Relaxed structures: P63/mcm Hf5Ge3(10-10) on Pa-3 CuS2(110)

1 cell of Hf5Ge3(10-10) on 1 of CuS2(110), with [0001] along [001]; the film is strained by +4.7% and +2.8% in the plane and −2.2% along its normal. The learned potential PET-MAD placed the film on the substrate, for up to three pairs of terminations. DFT then relaxed up to 6 Å on each side of the interface, with the rest of the substrate held and the rest of the film rigid, and the same atoms of each slab alone.

The interface (12 Cu, 12 Ge, 20 Hf and 24 S atoms), relaxed in r2SCAN+rVV10:
68
Lattice="5.7607 0 0 0 8.1468 0 0 0 38.4" pbc="T T F"
S 4.932 6.204 6.733
S 5.098 1.282 7.643
S 0.67 2.803 7.622
Cu 2.952 6.082 7.894
Cu 2.917 2.111 8.062
S 0.55 6.169 8.229
S 3.531 4.116 8.853
Cu 0.089 4.11 9.597
Cu 5.725 8.136 9.615
S 2.236 0.772 9.717
S 3.47 7.308 9.738
S 2.307 4.094 10.496
S 5.174 2.044 10.834
Cu 2.874 2.05 11.684
S 5.205 5.263 11.662
Cu 2.891 6.1 11.713
S 0.581 6.937 11.67
S 0.582 2.037 12.486
S 3.462 0 12.877
S 3.526 3.29 13.668
Cu 0.065 4.056 13.727
S 2.336 4.937 13.73
Cu 5.728 8.104 13.708
S 2.25 8.104 14.511
S 5.142 6.022 14.96
Cu 2.932 1.932 15.4
S 0.762 2.738 15.719
Cu 2.934 6.207 15.734
S 5.12 1.186 15.757
S 0.696 6.105 16.553
Cu 0.32 4.093 17.452
Cu 5.506 7.952 17.594
S 3.538 6.843 17.985
S 4.447 3.007 18.529
S 1.306 1.1 18.626
S 1.921 4.593 19.167
Hf 4.32 5.205 19.734
Hf 1.619 7.164 19.852
Hf 2.695 2.276 20.407
Hf 5.564 1.973 20.523
Ge 4.013 7.918 20.976
Ge 0.885 4.496 21.203
Ge 1.441 0.558 22.319
Ge 4.117 3.782 22.297
Hf 2.702 6.177 22.723
Hf 5.575 6.383 22.684
Hf 4.2 1.217 23.401
Hf 1.352 3.07 23.424
Hf 1.207 0.055 24.976
Hf 4.09 4.273 24.977
Ge 1.212 5.322 24.976
Ge 4.087 7.154 24.975
Hf 4.091 1.171 26.646
Hf 1.207 3.159 26.649
Hf 2.649 6.24 27.246
Hf 5.529 6.238 27.242
Ge 1.209 0.566 27.6
Ge 4.089 3.763 27.597
Ge 1.212 4.641 29.099
Ge 4.094 7.838 29.102
Hf 2.647 2.168 29.434
Hf 5.526 2.168 29.433
Hf 4.087 5.239 29.981
Hf 1.217 7.236 29.982
Hf 4.078 0.571 31.637
Hf 1.204 3.762 31.636
Ge 1.203 1.078 31.742
Ge 4.089 3.255 31.739

The strained slab of P63/mcm Hf5Ge3(10-10) alone (12 Ge and 20 Hf atoms), relaxed in r2SCAN+rVV10:
32
Lattice="5.7607 0 0 0 8.1468 0 0 0 25.6" pbc="T T F"
Hf 4.109 5.083 7.021
Hf 1.228 7.39 7.021
Ge 1.229 4.628 7.315
Ge 4.109 7.844 7.314
Hf 2.669 2.163 7.42
Hf 5.549 2.163 7.419
Ge 1.228 0.62 9.297
Ge 4.109 3.705 9.297
Hf 2.669 6.236 9.504
Hf 5.549 6.236 9.505
Hf 4.109 1.078 10.076
Hf 1.229 3.247 10.077
Hf 1.226 0.053 11.854
Hf 4.109 4.271 11.854
Ge 1.231 5.32 11.854
Ge 4.106 7.152 11.852
Hf 4.11 1.17 13.523
Hf 1.226 3.157 13.526
Hf 2.668 6.238 14.123
Hf 5.548 6.236 14.119
Ge 1.228 0.564 14.478
Ge 4.108 3.761 14.474
Ge 1.232 4.639 15.976
Ge 4.113 7.836 15.979
Hf 2.666 2.166 16.311
Hf 5.545 2.166 16.31
Hf 4.106 5.237 16.858
Hf 1.236 7.234 16.859
Hf 4.097 0.569 18.515
Hf 1.223 3.76 18.514
Ge 1.222 1.076 18.619
Ge 4.108 3.253 18.617

The interface (12 Cu, 12 Ge, 20 Hf and 24 S atoms), relaxed in r2SCAN+rVV10:
68
Lattice="5.7607 0 0 0 8.1468 0 0 0 38.4" pbc="T T F"
S 4.932 6.204 6.825
S 5.098 1.282 7.734
S 0.67 2.803 7.713
Cu 2.952 6.082 7.985
Cu 2.917 2.111 8.154
S 0.55 6.169 8.321
S 3.531 4.116 8.945
Cu 0.089 4.11 9.689
Cu 5.725 8.136 9.706
S 2.236 0.772 9.809
S 3.47 7.308 9.829
S 2.307 4.094 10.588
S 5.174 2.044 10.926
Cu 2.874 2.05 11.775
S 5.205 5.263 11.753
Cu 2.891 6.1 11.804
S 0.581 6.937 11.761
S 0.582 2.037 12.577
S 3.462 0 12.969
S 3.497 3.254 13.819
Cu 0.032 4.032 13.819
S 2.347 4.922 13.813
Cu 0.002 8.114 13.774
S 2.304 0.048 14.63
S 5.198 6.05 14.994
S 5.159 1.15 15.752
Cu 2.95 2.024 15.826
S 0.663 2.776 15.808
Cu 2.943 6.23 15.782
S 0.742 6.077 16.585
Cu 5.678 4.194 17.497
Cu 5.411 7.985 17.748
S 3.674 3.256 17.786
S 3.649 6.574 18.013
S 1.593 0.839 18.115
S 0.558 5.007 19.786
Hf 2.019 7.151 19.801
Hf 4.675 2.977 19.921
Ge 4.811 0.118 20.086
Ge 1.815 1.88 20.103
Hf 4.783 6 21.644
Hf 2.014 4 21.67
Hf 3.341 0.905 22.208
Hf 0.471 0.925 22.25
Ge 1.931 6.621 22.597
Ge 4.771 3.372 22.654
Ge 1.932 2.524 24.088
Ge 4.803 7.476 24.084
Hf 0.483 4.996 24.434
Hf 3.363 5.011 24.466
Hf 4.802 1.919 25.05
Hf 1.923 8.079 25.052
Hf 1.922 3.033 26.723
Ge 4.805 4.082 26.723
Ge 1.919 5.914 26.721
Hf 4.8 6.962 26.723
Hf 4.797 1.975 28.445
Hf 1.913 8.023 28.445
Hf 0.479 5.002 29.066
Hf 3.359 4.996 29.064
Ge 1.917 2.478 29.285
Ge 4.796 7.519 29.285
Ge 4.808 3.423 31.136
Ge 1.923 6.577 31.142
Hf 0.478 0.925 31.171
Hf 3.36 0.927 31.168
Hf 1.923 3.821 31.6
Hf 4.796 6.18 31.597

The strained slab of P63/mcm Hf5Ge3(10-10) alone (12 Ge and 20 Hf atoms), relaxed in r2SCAN+rVV10:
32
Lattice="5.7607 0 0 0 8.1468 0 0 0 25.6" pbc="T T F"
Ge 4.869 0.124 6.967
Ge 1.989 1.987 6.968
Hf 4.869 2.898 7.108
Hf 1.99 7.36 7.109
Hf 1.989 4.128 8.636
Hf 4.869 6.13 8.636
Hf 0.549 1.055 9.266
Hf 3.429 1.055 9.266
Ge 4.869 3.54 9.66
Ge 1.99 6.717 9.66
Ge 1.989 2.66 11.098
Ge 4.869 7.598 11.098
Hf 0.548 5.129 11.49
Hf 3.429 5.128 11.492
Hf 1.99 0.063 12.075
Hf 4.87 2.049 12.072
Hf 1.989 3.163 13.745
Ge 4.872 4.212 13.745
Ge 1.987 6.044 13.743
Hf 4.867 7.092 13.745
Hf 1.981 0.006 15.468
Hf 4.864 2.105 15.467
Hf 0.546 5.133 16.088
Hf 3.426 5.127 16.086
Ge 1.985 2.608 16.307
Ge 4.864 7.649 16.307
Hf 0.546 1.055 18.193
Hf 3.427 1.057 18.19
Ge 4.875 3.553 18.158
Ge 1.991 6.707 18.164
Hf 1.99 3.951 18.622
Hf 4.864 6.311 18.62

The interface (12 Cu, 12 Ge, 20 Hf and 24 S atoms), relaxed in r2SCAN+rVV10:
68
Lattice="5.7607 0 0 0 8.1468 0 0 0 38.4" pbc="T T F"
S 4.932 6.204 6.644
S 0.67 2.803 7.533
S 5.098 1.282 7.554
Cu 2.952 6.082 7.805
Cu 2.917 2.111 7.973
S 0.55 6.169 8.14
S 3.531 4.116 8.764
Cu 0.089 4.11 9.508
Cu 5.725 8.136 9.526
S 2.236 0.772 9.628
S 3.47 7.308 9.649
S 2.307 4.094 10.408
S 5.174 2.044 10.745
Cu 2.874 2.05 11.595
S 5.205 5.263 11.573
Cu 2.891 6.1 11.624
S 0.581 6.937 11.581
S 0.582 2.037 12.397
S 3.462 0 12.788
Cu 5.748 0.001 13.6
S 3.526 3.232 13.623
Cu 0.017 4.034 13.621
S 2.297 4.856 13.579
S 2.323 0.068 14.466
S 5.184 6.114 14.807
Cu 2.891 6.164 15.374
S 0.712 2.672 15.645
Cu 3.013 2.054 15.651
S 5.162 1.081 15.766
S 0.769 6.183 16.39
Cu 5.551 4.23 16.905
S 3.452 3.707 17.314
Cu 5.465 7.804 17.587
S 3.536 7.065 18.597
S 1.881 1.498 18.73
S 0.693 4.269 18.928
Ge 3.746 3.316 19.665
Ge 0.625 8.143 19.841
Hf 2.158 5.739 20.184
Hf 5.026 5.81 20.212
Hf 3.527 0.692 20.507
Hf 0.739 2.643 20.787
Hf 3.53 3.83 22.341
Ge 0.692 4.878 22.422
Ge 3.574 6.767 22.392
Hf 0.701 7.766 22.418
Hf 3.571 0.771 24.053
Hf 0.678 2.762 24.11
Hf 2.134 5.842 24.648
Hf 5.013 5.839 24.643
Ge 0.693 0.17 25.029
Ge 3.571 3.363 25.027
Ge 0.693 4.245 26.477
Ge 3.574 7.437 26.478
Hf 2.133 1.767 26.857
Hf 5.012 1.766 26.859
Hf 3.578 4.853 27.444
Hf 0.69 6.83 27.441
Ge 0.693 0.82 29.12
Ge 3.571 2.708 29.119
Hf 0.69 3.729 29.12
Hf 3.575 7.955 29.117
Hf 3.555 4.85 30.808
Hf 0.677 6.821 30.806
Hf 2.127 1.774 31.34
Hf 5.006 1.759 31.337
Ge 0.685 4.209 31.803
Ge 3.566 7.461 31.795

The strained slab of P63/mcm Hf5Ge3(10-10) alone (12 Ge and 20 Hf atoms), relaxed in r2SCAN+rVV10:
32
Lattice="5.7607 0 0 0 8.1468 0 0 0 25.6" pbc="T T F"
Ge 0.737 0.141 6.777
Ge 3.618 3.418 6.776
Hf 2.177 5.853 7.202
Hf 5.057 5.854 7.204
Hf 3.617 0.824 7.733
Hf 0.735 2.735 7.733
Hf 3.615 3.926 9.449
Ge 0.738 4.891 9.425
Ge 3.616 6.816 9.425
Hf 0.737 7.781 9.45
Hf 3.618 0.798 11.116
Hf 0.736 2.76 11.116
Hf 2.177 5.854 11.694
Hf 5.056 5.851 11.689
Ge 0.736 0.183 12.076
Ge 3.615 3.376 12.074
Ge 0.737 4.258 13.524
Ge 3.618 7.45 13.525
Hf 2.177 1.78 13.903
Hf 5.056 1.779 13.905
Hf 3.621 4.866 14.491
Hf 0.733 6.843 14.487
Ge 0.736 0.833 16.167
Ge 3.615 2.721 16.165
Hf 0.734 3.742 16.166
Hf 3.619 7.968 16.163
Hf 3.599 4.863 17.854
Hf 0.72 6.834 17.852
Hf 2.171 1.787 18.386
Hf 5.05 1.772 18.384
Ge 0.729 4.222 18.849
Ge 3.61 7.474 18.841
